Relaxed structures from a DFT study of one Sn atom on free-standing monolayer h-BN with a single B vacancy

They can include metastable forms and reference structures, such as a clean host or a free molecule. Learned potentials proposed many of the starting structures, and made any amorphous part.

A slab (B35N36Sn, net moment 1 μB), relaxed in r2SCAN+rVV10:
72
Lattice="14.9964 0 0 -7.4982 12.9873 0 0 0 14" pbc="T T F"
N -1.253 7.936 5.902
N 1.249 7.936 5.901
B -0.002 8.658 5.892
N -0.002 10.103 5.9
B 7.496 0.003 6.016
N -2.505 5.773 6.004
N -0.002 5.772 5.994
N 2.501 5.773 6.003
B -1.253 6.493 5.957
B 1.249 6.493 5.957
B 3.75 6.493 6.018
B 11.243 6.493 6.018
N -3.752 7.934 6.003
N 3.748 7.933 6.001
B -2.503 8.658 5.956
B 2.499 8.658 5.954
N -2.502 10.102 5.992
N 2.498 10.102 5.99
B -1.252 10.825 5.955
B 1.248 10.825 5.954
N -1.249 12.269 6.001
N 1.246 12.269 6
B 5.007 0.002 6.14
B 9.985 0.002 6.138
N 7.496 1.445 6.073
B 6.245 2.166 6.124
B 8.748 2.166 6.124
N 6.247 3.608 6.126
N 8.746 3.608 6.126
B 2.504 4.338 6.141
B 4.997 4.327 6.125
B 7.496 4.329 6.117
B 9.996 4.327 6.124
B 12.488 4.338 6.141
N 4.999 5.771 6.074
N 7.496 5.772 6.126
N 9.994 5.771 6.074
B 6.248 6.495 6.124
B 8.744 6.495 6.124
B 4.993 8.649 6.139
B 9.999 8.649 6.14
N 4.995 1.445 6.201
N 9.998 1.445 6.2
N 3.748 3.605 6.201
N 11.245 3.605 6.201
B -0.002 4.338 6.172
N 6.249 7.938 6.2
N 8.744 7.938 6.201
B -3.744 10.819 6.17
B 3.74 10.819 6.169
B 3.744 2.163 6.336
B 11.249 2.163 6.335
N -1.263 3.63 6.26
N 1.26 3.63 6.26
B 7.496 8.662 6.336
N -4.988 10.08 6.259
N 4.984 10.08 6.258
N -3.726 12.265 6.259
N 3.722 12.265 6.257
N 2.507 1.449 6.623
N 12.485 1.449 6.623
B -1.267 2.237 6.649
B 1.263 2.237 6.649
N 7.496 10.09 6.625
B -6.195 10.773 6.651
B 6.191 10.773 6.651
B -4.93 12.965 6.65
B 4.926 12.965 6.651
N -0.002 1.69 7.029
N -6.034 12.141 7.034
N 6.029 12.14 7.037
Sn -0.002 0.001 8.108
